Relaxed structures from a DFT study of an adlayer of NH3 on Al-terminated γ-TiAl(110)

They can include metastable forms and reference structures, such as a clean host or a free molecule. Learned potentials proposed many of the starting structures, and made any amorphous part.

A slab (Al48H3NTi36), relaxed in rev-vdW-DF2 with the first 48 atoms held:
88
Lattice="12.1905 0 0 -4.0635 11.2331 0 0 0 25" pbc="T T F"
Al 0 1.404 6
Al 4.064 1.404 6
Al 8.127 1.404 6
Al 0 4.212 6
Al 4.064 4.212 6
Al 8.127 4.212 6
Al 0 7.021 6
Al 4.064 7.021 6
Al 8.127 7.021 6
Al 0 9.829 6
Al 4.064 9.829 6
Al 8.127 9.829 6
Ti 2.032 0 7.404
Ti 6.095 0 7.404
Ti 10.159 0 7.404
Ti 2.032 2.808 7.404
Ti 6.095 2.808 7.404
Ti 10.159 2.808 7.404
Ti -2.032 5.617 7.404
Ti 2.032 5.617 7.404
Ti 6.095 5.617 7.404
Ti -2.032 8.425 7.404
Ti 2.032 8.425 7.404
Ti 6.095 8.425 7.404
Al 0 1.404 8.808
Al 4.064 1.404 8.808
Al 8.127 1.404 8.808
Al 0 4.212 8.808
Al 4.064 4.212 8.808
Al 8.127 4.212 8.808
Al 0 7.021 8.808
Al 4.064 7.021 8.808
Al 8.127 7.021 8.808
Al 0 9.829 8.808
Al 4.064 9.829 8.808
Al 8.127 9.829 8.808
Ti 2.032 0 10.212
Ti 6.095 0 10.212
Ti 10.159 0 10.212
Ti 2.032 2.808 10.212
Ti 6.095 2.808 10.212
Ti 10.159 2.808 10.212
Ti -2.032 5.617 10.212
Ti 2.032 5.617 10.212
Ti 6.095 5.617 10.212
Ti -2.032 8.425 10.212
Ti 2.032 8.425 10.212
Ti 6.095 8.425 10.212
Al 0 1.404 11.633
Al 4.057 1.404 11.642
Al 8.133 1.404 11.643
Al 0.001 4.217 11.629
Al 4.062 4.207 11.637
Al 8.128 4.206 11.637
Al 0.002 7.024 11.632
Al 4.064 7.021 11.632
Al 8.124 7.017 11.632
Al -0.001 9.833 11.636
Al 4.065 9.835 11.637
Al 8.126 9.825 11.629
Ti 2.042 5.621 13.04
Ti 6.092 5.609 13.046
Ti 10.152 5.62 13.039
Ti -2.027 8.42 13.039
Ti 2.036 8.431 13.046
Ti 6.085 8.421 13.039
Ti 2.011 0.001 13.057
Ti 6.093 0.007 13.059
Ti 10.183 0.003 13.063
Ti 2.01 2.807 13.058
Ti 6.094 2.801 13.059
Ti 10.183 2.805 13.062
Al 0 4.243 14.337
Al 8.123 9.798 14.337
Al 4.041 1.403 14.379
Al 8.147 1.404 14.378
Al 4.058 4.207 14.366
Al 8.131 4.209 14.366
Al 0.003 7.027 14.356
Al 4.064 7.021 14.364
Al 8.123 7.014 14.356
Al -0.004 9.831 14.366
Al 4.069 9.834 14.366
Al 0.008 1.402 14.499
N 0.039 1.432 16.588
H 0.665 2.172 16.927
H 0.364 0.539 16.976
H 11.289 1.617 16.955

A slab (Al48H12N4Ti36), relaxed in rev-vdW-DF2 with the first 48 atoms held:
100
Lattice="12.1905 0 0 -4.0635 11.2331 0 0 0 25" pbc="T T F"
Al 0 1.404 6
Al 4.064 1.404 6
Al 8.127 1.404 6
Al 0 4.212 6
Al 4.064 4.212 6
Al 8.127 4.212 6
Al 0 7.021 6
Al 4.064 7.021 6
Al 8.127 7.021 6
Al 0 9.829 6
Al 4.064 9.829 6
Al 8.127 9.829 6
Ti 2.032 0 7.404
Ti 6.095 0 7.404
Ti 10.159 0 7.404
Ti 2.032 2.808 7.404
Ti 6.095 2.808 7.404
Ti 10.159 2.808 7.404
Ti -2.032 5.617 7.404
Ti 2.032 5.617 7.404
Ti 6.095 5.617 7.404
Ti -2.032 8.425 7.404
Ti 2.032 8.425 7.404
Ti 6.095 8.425 7.404
Al 0 1.404 8.808
Al 4.064 1.404 8.808
Al 8.127 1.404 8.808
Al 0 4.212 8.808
Al 4.064 4.212 8.808
Al 8.127 4.212 8.808
Al 0 7.021 8.808
Al 4.064 7.021 8.808
Al 8.127 7.021 8.808
Al 0 9.829 8.808
Al 4.064 9.829 8.808
Al 8.127 9.829 8.808
Ti 2.032 0 10.212
Ti 6.095 0 10.212
Ti 10.159 0 10.212
Ti 2.032 2.808 10.212
Ti 6.095 2.808 10.212
Ti 10.159 2.808 10.212
Ti -2.032 5.617 10.212
Ti 2.032 5.617 10.212
Ti 6.095 5.617 10.212
Ti -2.032 8.425 10.212
Ti 2.032 8.425 10.212
Ti 6.095 8.425 10.212
Al 0.006 1.396 11.632
Al 4.062 1.407 11.629
Al 8.121 1.409 11.634
Al -0.002 4.215 11.629
Al 4.057 4.217 11.634
Al 8.133 4.204 11.632
Al -0.006 7.025 11.634
Al 4.069 7.013 11.632
Al 8.125 7.024 11.629
Al 0.006 9.821 11.632
Al 4.062 9.832 11.629
Al 8.121 9.833 11.634
Ti 10.193 2.798 13.038
Ti 6.13 5.606 13.038
Ti 2.066 8.414 13.038
Ti -1.997 11.223 13.038
Ti 6.079 0.006 13.059
Ti 10.123 0.001 13.066
Ti 2.015 2.814 13.059
Ti 6.059 2.809 13.066
Ti 1.995 5.617 13.066
Ti 10.143 5.622 13.059
Ti -2.068 8.426 13.066
Ti 6.079 8.43 13.059
Al 0.026 1.376 14.341
Al 8.121 1.43 14.338
Al 4.058 4.238 14.338
Al 8.153 4.184 14.341
Al -0.006 7.046 14.338
Al 4.089 6.993 14.34
Al 0.026 9.801 14.341
Al 8.122 9.855 14.338
Al 4.067 1.399 14.462
Al 0.004 4.207 14.463
Al 8.131 7.015 14.463
Al 4.067 9.823 14.462
N 3.607 1.463 16.516
H 2.729 1.998 16.55
N -0.46 4.271 16.515
H -1.341 4.8 16.546
N 7.67 7.08 16.516
H 6.788 7.608 16.548
N 3.605 9.887 16.515
H 2.722 10.414 16.547
H 3.424 0.523 16.888
H -0.637 3.331 16.889
H 7.494 6.139 16.89
H 3.43 8.947 16.89
H 4.309 1.936 17.098
H 0.237 4.749 17.098
H 8.368 7.559 17.097
H 4.301 10.368 17.097

A slab (Al48H12N4Ti36), relaxed in rev-vdW-DF2 with the first 48 atoms held:
100
Lattice="12.1905 0 0 -4.0635 11.2331 0 0 0 25" pbc="T T F"
Al 0 1.404 6
Al 4.064 1.404 6
Al 8.127 1.404 6
Al 0 4.212 6
Al 4.064 4.212 6
Al 8.127 4.212 6
Al 0 7.021 6
Al 4.064 7.021 6
Al 8.127 7.021 6
Al 0 9.829 6
Al 4.064 9.829 6
Al 8.127 9.829 6
Ti 2.032 0 7.404
Ti 6.095 0 7.404
Ti 10.159 0 7.404
Ti 2.032 2.808 7.404
Ti 6.095 2.808 7.404
Ti 10.159 2.808 7.404
Ti -2.032 5.617 7.404
Ti 2.032 5.617 7.404
Ti 6.095 5.617 7.404
Ti -2.032 8.425 7.404
Ti 2.032 8.425 7.404
Ti 6.095 8.425 7.404
Al 0 1.404 8.808
Al 4.064 1.404 8.808
Al 8.127 1.404 8.808
Al 0 4.212 8.808
Al 4.064 4.212 8.808
Al 8.127 4.212 8.808
Al 0 7.021 8.808
Al 4.064 7.021 8.808
Al 8.127 7.021 8.808
Al 0 9.829 8.808
Al 4.064 9.829 8.808
Al 8.127 9.829 8.808
Ti 2.032 0 10.212
Ti 6.095 0 10.212
Ti 10.159 0 10.212
Ti 2.032 2.808 10.212
Ti 6.095 2.808 10.212
Ti 10.159 2.808 10.212
Ti -2.032 5.617 10.212
Ti 2.032 5.617 10.212
Ti 6.095 5.617 10.212
Ti -2.032 8.425 10.212
Ti 2.032 8.425 10.212
Ti 6.095 8.425 10.212
Al 0.004 1.407 11.63
Al 4.064 1.404 11.627
Al 8.123 1.402 11.63
Al 0 4.212 11.635
Al 4.07 4.216 11.634
Al 8.12 4.209 11.634
Al -0.004 7.018 11.63
Al 4.068 7.023 11.63
Al 8.127 7.02 11.627
Al -0.007 9.826 11.634
Al 4.064 9.829 11.635
Al 8.133 9.832 11.634
Ti 2.042 2.818 13.038
Ti 10.146 2.811 13.045
Ti 2.044 5.615 13.044
Ti 10.149 5.606 13.039
Ti 2.019 8.427 13.045
Ti 6.106 8.435 13.038
Ti 2.022 11.223 13.039
Ti 6.108 11.231 13.044
Ti 6.096 2.817 13.079
Ti 6.093 5.608 13.079
Ti -2.031 8.433 13.079
Ti -2.035 11.225 13.079
Al 0.007 1.432 14.338
Al 4.064 1.404 14.31
Al 8.121 1.377 14.336
Al -0.006 6.994 14.336
Al 4.07 7.048 14.338
Al 8.128 7.02 14.31
Al 0.001 4.213 14.368
Al 4.065 9.829 14.368
Al 4.084 4.22 14.468
Al 8.105 4.206 14.467
Al -0.022 9.822 14.467
Al 8.147 9.837 14.468
H 2.604 3.912 16.518
N 3.599 4.18 16.515
N 8.572 4.223 16.519
H 9.595 4.335 16.526
H 6.68 9.507 16.525
N 0.443 9.843 16.519
N 7.668 9.794 16.517
H 1.463 9.983 16.529
H 8.339 3.34 16.99
H 8.152 5.008 17.03
H 3.685 5.104 16.957
H 0.235 8.951 16.984
H -0.001 10.612 17.035
H 7.738 10.721 16.954
H 4.128 3.488 17.058
H 8.214 9.115 17.06

A slab (Al48H12N4Ti36), relaxed in rev-vdW-DF2 with the first 48 atoms held:
100
Lattice="12.1905 0 0 -4.0635 11.2331 0 0 0 25" pbc="T T F"
Al 0 1.404 6
Al 4.064 1.404 6
Al 8.127 1.404 6
Al 0 4.212 6
Al 4.064 4.212 6
Al 8.127 4.212 6
Al 0 7.021 6
Al 4.064 7.021 6
Al 8.127 7.021 6
Al 0 9.829 6
Al 4.064 9.829 6
Al 8.127 9.829 6
Ti 2.032 0 7.404
Ti 6.095 0 7.404
Ti 10.159 0 7.404
Ti 2.032 2.808 7.404
Ti 6.095 2.808 7.404
Ti 10.159 2.808 7.404
Ti -2.032 5.617 7.404
Ti 2.032 5.617 7.404
Ti 6.095 5.617 7.404
Ti -2.032 8.425 7.404
Ti 2.032 8.425 7.404
Ti 6.095 8.425 7.404
Al 0 1.404 8.808
Al 4.064 1.404 8.808
Al 8.127 1.404 8.808
Al 0 4.212 8.808
Al 4.064 4.212 8.808
Al 8.127 4.212 8.808
Al 0 7.021 8.808
Al 4.064 7.021 8.808
Al 8.127 7.021 8.808
Al 0 9.829 8.808
Al 4.064 9.829 8.808
Al 8.127 9.829 8.808
Ti 2.032 0 10.212
Ti 6.095 0 10.212
Ti 10.159 0 10.212
Ti 2.032 2.808 10.212
Ti 6.095 2.808 10.212
Ti 10.159 2.808 10.212
Ti -2.032 5.617 10.212
Ti 2.032 5.617 10.212
Ti 6.095 5.617 10.212
Ti -2.032 8.425 10.212
Ti 2.032 8.425 10.212
Ti 6.095 8.425 10.212
Al 0.004 1.407 11.63
Al 4.064 1.404 11.627
Al 8.123 1.401 11.629
Al 0 4.212 11.635
Al 4.07 4.215 11.634
Al 8.12 4.209 11.634
Al -0.004 7.018 11.629
Al 4.067 7.023 11.63
Al 8.127 7.021 11.627
Al -0.007 9.826 11.634
Al 4.064 9.829 11.634
Al 8.134 9.832 11.634
Ti 2.042 2.818 13.039
Ti 10.146 2.811 13.044
Ti 2.044 5.614 13.044
Ti 10.149 5.607 13.039
Ti 2.019 8.427 13.044
Ti 6.106 8.434 13.039
Ti 2.022 11.223 13.039
Ti 6.108 11.23 13.044
Ti 6.098 2.816 13.079
Ti 6.093 5.609 13.079
Ti -2.029 8.433 13.079
Ti -2.034 11.225 13.079
Al 0.005 1.431 14.336
Al 4.064 1.404 14.312
Al 8.122 1.377 14.335
Al -0.005 6.993 14.335
Al 4.069 7.048 14.336
Al 8.128 7.02 14.312
Al 0 4.212 14.368
Al 4.063 9.829 14.368
Al 4.086 4.219 14.467
Al 8.104 4.207 14.468
Al -0.023 9.824 14.468
Al 8.15 9.835 14.467
H 2.591 4.098 16.523
N 3.615 4.206 16.517
N 8.575 4.197 16.518
H 9.605 4.176 16.522
H 6.654 9.717 16.523
N 0.448 9.813 16.518
H 1.478 9.793 16.522
N 7.679 9.823 16.517
H 4.031 3.42 17.03
H 8.231 3.363 17.009
H 8.264 5.041 17.012
H 3.851 5.088 16.988
H 0.105 8.979 17.009
H 8.093 9.036 17.03
H 0.137 10.658 17.012
H 7.916 10.704 16.988

A slab (Al48H12N4Ti36), relaxed in rev-vdW-DF2 with the first 48 atoms held:
100
Lattice="12.1905 0 0 -4.0635 11.2331 0 0 0 25" pbc="T T F"
Al 0 1.404 6
Al 4.064 1.404 6
Al 8.127 1.404 6
Al 0 4.212 6
Al 4.064 4.212 6
Al 8.127 4.212 6
Al 0 7.021 6
Al 4.064 7.021 6
Al 8.127 7.021 6
Al 0 9.829 6
Al 4.064 9.829 6
Al 8.127 9.829 6
Ti 2.032 0 7.404
Ti 6.095 0 7.404
Ti 10.159 0 7.404
Ti 2.032 2.808 7.404
Ti 6.095 2.808 7.404
Ti 10.159 2.808 7.404
Ti -2.032 5.617 7.404
Ti 2.032 5.617 7.404
Ti 6.095 5.617 7.404
Ti -2.032 8.425 7.404
Ti 2.032 8.425 7.404
Ti 6.095 8.425 7.404
Al 0 1.404 8.808
Al 4.064 1.404 8.808
Al 8.127 1.404 8.808
Al 0 4.212 8.808
Al 4.064 4.212 8.808
Al 8.127 4.212 8.808
Al 0 7.021 8.808
Al 4.064 7.021 8.808
Al 8.127 7.021 8.808
Al 0 9.829 8.808
Al 4.064 9.829 8.808
Al 8.127 9.829 8.808
Ti 2.032 0 10.212
Ti 6.095 0 10.212
Ti 10.159 0 10.212
Ti 2.032 2.808 10.212
Ti 6.095 2.808 10.212
Ti 10.159 2.808 10.212
Ti -2.032 5.617 10.212
Ti 2.032 5.617 10.212
Ti 6.095 5.617 10.212
Ti -2.032 8.425 10.212
Ti 2.032 8.425 10.212
Ti 6.095 8.425 10.212
Al 0.004 1.406 11.63
Al 4.064 1.404 11.626
Al 8.123 1.402 11.63
Al 0 4.212 11.634
Al 4.07 4.215 11.635
Al 8.12 4.209 11.634
Al -0.004 7.018 11.63
Al 4.068 7.023 11.63
Al 8.127 7.021 11.626
Al -0.006 9.826 11.634
Al 4.064 9.829 11.634
Al 8.134 9.832 11.635
Ti 2.041 2.818 13.038
Ti 10.147 2.81 13.044
Ti 2.044 5.614 13.045
Ti 10.149 5.606 13.038
Ti 2.02 8.427 13.044
Ti 6.105 8.435 13.038
Ti 2.022 11.223 13.038
Ti 6.107 11.231 13.044
Ti 6.097 2.817 13.079
Ti 6.094 5.608 13.079
Ti -2.03 8.433 13.08
Ti -2.033 11.224 13.08
Al 0.006 1.431 14.337
Al 4.063 1.404 14.309
Al 8.121 1.377 14.337
Al -0.006 6.994 14.337
Al 4.07 7.047 14.338
Al 8.127 7.02 14.309
Al 0 4.212 14.368
Al 4.063 9.829 14.368
Al 4.084 4.219 14.468
Al 8.107 4.205 14.467
Al -0.019 9.821 14.468
Al 8.147 9.836 14.467
H 2.605 3.951 16.524
N 3.609 4.181 16.517
N 8.582 4.245 16.517
H 9.577 4.511 16.526
H 6.678 9.529 16.527
N 7.673 9.793 16.517
N 0.457 9.864 16.517
H 1.445 10.153 16.527
H 8.491 3.323 16.959
H 4.115 3.464 17.049
H 3.732 5.096 16.969
H 0.388 8.937 16.953
H 7.766 10.714 16.961
H 8.051 4.94 17.055
H 8.204 9.097 17.053
H -0.09 10.542 17.06

A slab (Al48H18N6Ti36), relaxed in rev-vdW-DF2 with the first 48 atoms held:
108
Lattice="12.1905 0 0 -4.0635 11.2331 0 0 0 25" pbc="T T F"
Al 0 1.404 6
Al 4.064 1.404 6
Al 8.127 1.404 6
Al 0 4.212 6
Al 4.064 4.212 6
Al 8.127 4.212 6
Al 0 7.021 6
Al 4.064 7.021 6
Al 8.127 7.021 6
Al 0 9.829 6
Al 4.064 9.829 6
Al 8.127 9.829 6
Ti 2.032 0 7.404
Ti 6.095 0 7.404
Ti 10.159 0 7.404
Ti 2.032 2.808 7.404
Ti 6.095 2.808 7.404
Ti 10.159 2.808 7.404
Ti -2.032 5.617 7.404
Ti 2.032 5.617 7.404
Ti 6.095 5.617 7.404
Ti -2.032 8.425 7.404
Ti 2.032 8.425 7.404
Ti 6.095 8.425 7.404
Al 0 1.404 8.808
Al 4.064 1.404 8.808
Al 8.127 1.404 8.808
Al 0 4.212 8.808
Al 4.064 4.212 8.808
Al 8.127 4.212 8.808
Al 0 7.021 8.808
Al 4.064 7.021 8.808
Al 8.127 7.021 8.808
Al 0 9.829 8.808
Al 4.064 9.829 8.808
Al 8.127 9.829 8.808
Ti 2.032 0 10.212
Ti 6.095 0 10.212
Ti 10.159 0 10.212
Ti 2.032 2.808 10.212
Ti 6.095 2.808 10.212
Ti 10.159 2.808 10.212
Ti -2.032 5.617 10.212
Ti 2.032 5.617 10.212
Ti 6.095 5.617 10.212
Ti -2.032 8.425 10.212
Ti 2.032 8.425 10.212
Ti 6.095 8.425 10.212
Al 0 1.404 11.628
Al 4.063 1.404 11.628
Al 8.127 1.404 11.628
Al -0.001 4.213 11.632
Al 4.062 4.213 11.632
Al 8.126 4.213 11.632
Al 0 7.021 11.628
Al 4.063 7.021 11.628
Al 8.127 7.021 11.628
Al -0.001 9.829 11.632
Al 4.062 9.829 11.632
Al 8.126 9.829 11.632
Ti 2.023 2.818 13.058
Ti 6.087 2.818 13.058
Ti 10.15 2.818 13.058
Ti 2.023 5.607 13.058
Ti 6.087 5.607 13.058
Ti 10.15 5.607 13.058
Ti -2.04 8.435 13.058
Ti 2.023 8.435 13.058
Ti 6.087 8.435 13.058
Ti -2.04 11.223 13.058
Ti 2.023 11.223 13.058
Ti 6.087 11.223 13.058
Al 0.017 1.404 14.318
Al 4.081 1.405 14.318
Al 8.144 1.404 14.318
Al 0.017 7.021 14.317
Al 4.081 7.021 14.317
Al 8.145 7.021 14.317
Al 0.014 4.212 14.462
Al 4.078 4.213 14.462
Al 8.141 4.212 14.462
Al 0.014 9.829 14.462
Al 4.078 9.829 14.462
Al 8.141 9.829 14.462
N -0.631 4.211 16.496
N 3.433 4.212 16.497
N 7.496 4.211 16.496
N -0.631 9.828 16.496
N 3.433 9.827 16.497
N 7.495 9.827 16.496
H 2.825 3.383 16.566
H 6.89 3.382 16.565
H 10.954 3.382 16.566
H -1.22 5.052 16.578
H 2.845 5.053 16.579
H 6.907 5.052 16.578
H -1.234 8.996 16.567
H 2.832 8.994 16.569
H 6.893 8.995 16.567
H -1.223 10.666 16.577
H 2.839 10.664 16.576
H 6.902 10.665 16.576
H 0.055 4.199 17.262
H 4.118 4.198 17.263
H 8.181 4.198 17.263
H 0.055 9.818 17.262
H 4.119 9.82 17.262
H 8.181 9.819 17.263

A slab (Al48H18N6Ti36), relaxed in rev-vdW-DF2 with the first 48 atoms held:
108
Lattice="12.1905 0 0 -4.0635 11.2331 0 0 0 25" pbc="T T F"
Al 0 1.404 6
Al 4.064 1.404 6
Al 8.127 1.404 6
Al 0 4.212 6
Al 4.064 4.212 6
Al 8.127 4.212 6
Al 0 7.021 6
Al 4.064 7.021 6
Al 8.127 7.021 6
Al 0 9.829 6
Al 4.064 9.829 6
Al 8.127 9.829 6
Ti 2.032 0 7.404
Ti 6.095 0 7.404
Ti 10.159 0 7.404
Ti 2.032 2.808 7.404
Ti 6.095 2.808 7.404
Ti 10.159 2.808 7.404
Ti -2.032 5.617 7.404
Ti 2.032 5.617 7.404
Ti 6.095 5.617 7.404
Ti -2.032 8.425 7.404
Ti 2.032 8.425 7.404
Ti 6.095 8.425 7.404
Al 0 1.404 8.808
Al 4.064 1.404 8.808
Al 8.127 1.404 8.808
Al 0 4.212 8.808
Al 4.064 4.212 8.808
Al 8.127 4.212 8.808
Al 0 7.021 8.808
Al 4.064 7.021 8.808
Al 8.127 7.021 8.808
Al 0 9.829 8.808
Al 4.064 9.829 8.808
Al 8.127 9.829 8.808
Ti 2.032 0 10.212
Ti 6.095 0 10.212
Ti 10.159 0 10.212
Ti 2.032 2.808 10.212
Ti 6.095 2.808 10.212
Ti 10.159 2.808 10.212
Ti -2.032 5.617 10.212
Ti 2.032 5.617 10.212
Ti 6.095 5.617 10.212
Ti -2.032 8.425 10.212
Ti 2.032 8.425 10.212
Ti 6.095 8.425 10.212
Al 0 1.404 11.628
Al 4.064 1.404 11.628
Al 8.127 1.404 11.628
Al -0.006 4.213 11.632
Al 4.058 4.213 11.632
Al 8.121 4.213 11.632
Al 0 7.021 11.628
Al 4.064 7.021 11.628
Al 8.127 7.021 11.628
Al 0.006 9.829 11.632
Al 4.07 9.829 11.632
Al 8.133 9.829 11.632
Ti 2.019 2.818 13.059
Ti 6.082 2.818 13.059
Ti 10.146 2.818 13.059
Ti 2.019 5.607 13.059
Ti 6.082 5.607 13.059
Ti 10.146 5.607 13.059
Ti -2.019 8.435 13.059
Ti 2.045 8.435 13.059
Ti 6.108 8.435 13.059
Ti -2.018 11.224 13.059
Ti 2.045 11.224 13.059
Ti 6.109 11.224 13.059
Al 0 1.405 14.317
Al 4.064 1.405 14.317
Al 8.127 1.405 14.317
Al 0 7.021 14.317
Al 4.064 7.021 14.317
Al 8.127 7.021 14.317
Al 0.01 4.213 14.463
Al 4.074 4.213 14.463
Al 8.137 4.213 14.463
Al -0.01 9.829 14.463
Al 4.053 9.829 14.463
Al 8.117 9.829 14.463
N -0.635 4.213 16.498
N 3.426 4.213 16.496
N 7.49 4.212 16.497
N -3.429 9.832 16.498
N 0.637 9.831 16.497
N 4.699 9.831 16.497
H 2.827 3.38 16.573
H 6.891 3.379 16.573
H 10.957 3.378 16.575
H -1.232 5.047 16.576
H 2.829 5.049 16.573
H 6.895 5.048 16.576
H -2.833 8.997 16.58
H 1.232 8.995 16.577
H 5.295 8.995 16.577
H -2.83 10.666 16.574
H 1.237 10.664 16.572
H 5.298 10.664 16.573
H 0.051 4.212 17.263
H 4.111 4.213 17.263
H 8.176 4.209 17.263
H -0.049 9.836 17.263
H 4.013 9.834 17.262
H 8.074 9.836 17.263

A slab (Al48H18N6Ti36), relaxed in rev-vdW-DF2 with the first 48 atoms held:
108
Lattice="12.1905 0 0 -4.0635 11.2331 0 0 0 25" pbc="T T F"
Al 0 1.404 6
Al 4.064 1.404 6
Al 8.127 1.404 6
Al 0 4.212 6
Al 4.064 4.212 6
Al 8.127 4.212 6
Al 0 7.021 6
Al 4.064 7.021 6
Al 8.127 7.021 6
Al 0 9.829 6
Al 4.064 9.829 6
Al 8.127 9.829 6
Ti 2.032 0 7.404
Ti 6.095 0 7.404
Ti 10.159 0 7.404
Ti 2.032 2.808 7.404
Ti 6.095 2.808 7.404
Ti 10.159 2.808 7.404
Ti -2.032 5.617 7.404
Ti 2.032 5.617 7.404
Ti 6.095 5.617 7.404
Ti -2.032 8.425 7.404
Ti 2.032 8.425 7.404
Ti 6.095 8.425 7.404
Al 0 1.404 8.808
Al 4.064 1.404 8.808
Al 8.127 1.404 8.808
Al 0 4.212 8.808
Al 4.064 4.212 8.808
Al 8.127 4.212 8.808
Al 0 7.021 8.808
Al 4.064 7.021 8.808
Al 8.127 7.021 8.808
Al 0 9.829 8.808
Al 4.064 9.829 8.808
Al 8.127 9.829 8.808
Ti 2.032 0 10.212
Ti 6.095 0 10.212
Ti 10.159 0 10.212
Ti 2.032 2.808 10.212
Ti 6.095 2.808 10.212
Ti 10.159 2.808 10.212
Ti -2.032 5.617 10.212
Ti 2.032 5.617 10.212
Ti 6.095 5.617 10.212
Ti -2.032 8.425 10.212
Ti 2.032 8.425 10.212
Ti 6.095 8.425 10.212
Al 0 1.404 11.628
Al 4.063 1.404 11.627
Al 8.127 1.404 11.627
Al -0.001 4.212 11.632
Al 4.062 4.212 11.632
Al 8.126 4.212 11.632
Al 0 7.021 11.627
Al 4.063 7.02 11.628
Al 8.127 7.02 11.628
Al -0.001 9.829 11.632
Al 4.062 9.829 11.632
Al 8.126 9.829 11.632
Ti 2.023 2.818 13.058
Ti 6.087 2.818 13.058
Ti 10.15 2.818 13.058
Ti 2.023 5.607 13.058
Ti 6.087 5.607 13.058
Ti 10.15 5.607 13.058
Ti -2.041 8.434 13.058
Ti 2.023 8.434 13.058
Ti 6.087 8.434 13.058
Ti -2.04 11.223 13.058
Ti 2.023 11.223 13.058
Ti 6.087 11.223 13.058
Al 0.017 1.404 14.318
Al 4.081 1.404 14.317
Al 8.145 1.404 14.316
Al 0.017 7.021 14.317
Al 4.081 7.021 14.317
Al 8.145 7.02 14.317
Al 0.014 4.212 14.461
Al 4.078 4.212 14.461
Al 8.141 4.212 14.461
Al 0.014 9.828 14.461
Al 4.078 9.828 14.461
Al 8.141 9.828 14.461
N -0.635 4.221 16.494
N 3.428 4.208 16.494
N 7.491 4.207 16.494
H -1.262 5.037 16.546
N -0.636 9.829 16.494
N 3.428 9.83 16.494
N 7.491 9.828 16.494
H -1.203 3.369 16.591
H 2.813 3.385 16.557
H 6.886 3.377 16.56
H 6.901 5.047 16.575
H 2.846 5.054 16.579
H -1.233 8.994 16.568
H 2.832 8.994 16.57
H 6.891 8.995 16.566
H -1.235 10.663 16.567
H 2.828 10.663 16.566
H 6.896 10.665 16.569
H 4.111 4.184 17.262
H 8.174 4.194 17.262
H 0.048 4.267 17.262
H 0.047 9.83 17.262
H 4.112 9.833 17.262
H 8.175 9.825 17.262

A slab (Al48H18N6Ti36), relaxed in rev-vdW-DF2 with the first 48 atoms held:
108
Lattice="12.1905 0 0 -4.0635 11.2331 0 0 0 25" pbc="T T F"
Al 0 1.404 6
Al 4.064 1.404 6
Al 8.127 1.404 6
Al 0 4.212 6
Al 4.064 4.212 6
Al 8.127 4.212 6
Al 0 7.021 6
Al 4.064 7.021 6
Al 8.127 7.021 6
Al 0 9.829 6
Al 4.064 9.829 6
Al 8.127 9.829 6
Ti 2.032 0 7.404
Ti 6.095 0 7.404
Ti 10.159 0 7.404
Ti 2.032 2.808 7.404
Ti 6.095 2.808 7.404
Ti 10.159 2.808 7.404
Ti -2.032 5.617 7.404
Ti 2.032 5.617 7.404
Ti 6.095 5.617 7.404
Ti -2.032 8.425 7.404
Ti 2.032 8.425 7.404
Ti 6.095 8.425 7.404
Al 0 1.404 8.808
Al 4.064 1.404 8.808
Al 8.127 1.404 8.808
Al 0 4.212 8.808
Al 4.064 4.212 8.808
Al 8.127 4.212 8.808
Al 0 7.021 8.808
Al 4.064 7.021 8.808
Al 8.127 7.021 8.808
Al 0 9.829 8.808
Al 4.064 9.829 8.808
Al 8.127 9.829 8.808
Ti 2.032 0 10.212
Ti 6.095 0 10.212
Ti 10.159 0 10.212
Ti 2.032 2.808 10.212
Ti 6.095 2.808 10.212
Ti 10.159 2.808 10.212
Ti -2.032 5.617 10.212
Ti 2.032 5.617 10.212
Ti 6.095 5.617 10.212
Ti -2.032 8.425 10.212
Ti 2.032 8.425 10.212
Ti 6.095 8.425 10.212
Al -0.006 1.404 11.632
Al 4.057 1.404 11.632
Al 8.121 1.404 11.632
Al 0 4.213 11.627
Al 4.064 4.213 11.627
Al 8.127 4.212 11.627
Al 0.006 7.021 11.632
Al 4.07 7.021 11.632
Al 8.133 7.021 11.632
Al 0 9.829 11.627
Al 4.064 9.829 11.627
Al 8.127 9.829 11.627
Ti 2.018 0.01 13.058
Ti 6.082 0.01 13.058
Ti 10.145 0.009 13.058
Ti 2.018 2.799 13.058
Ti 6.082 2.799 13.058
Ti 10.146 2.799 13.058
Ti -2.018 5.626 13.058
Ti 2.045 5.626 13.058
Ti 6.109 5.626 13.058
Ti -2.018 8.415 13.058
Ti 2.045 8.416 13.058
Ti 6.109 8.416 13.058
Al 0 4.213 14.316
Al 4.064 4.213 14.316
Al 8.127 4.212 14.315
Al 0 9.829 14.315
Al 4.063 9.829 14.316
Al 8.127 9.829 14.316
Al 0.011 1.404 14.461
Al 4.074 1.404 14.461
Al 8.138 1.404 14.461
Al -0.011 7.021 14.461
Al 4.053 7.021 14.461
Al 8.116 7.021 14.461
N 3.418 1.404 16.492
N 7.482 1.404 16.493
N 11.545 1.403 16.492
H 9.395 6.195 16.545
N 0.644 7.028 16.493
N 4.708 7.026 16.493
N 8.768 7.01 16.494
H 2.82 0.569 16.565
H 6.885 0.569 16.566
H 10.946 0.569 16.564
H 2.819 2.239 16.564
H 6.883 2.239 16.565
H 10.947 2.239 16.566
H 1.23 6.186 16.578
H 5.287 6.179 16.578
H 5.324 7.848 16.553
H 1.254 7.856 16.554
H 9.336 7.863 16.591
H 0.036 1.402 17.263
H 4.099 1.405 17.262
H 8.164 1.406 17.262
H -0.038 7.05 17.262
H 8.086 6.964 17.261
H 4.026 7.053 17.262
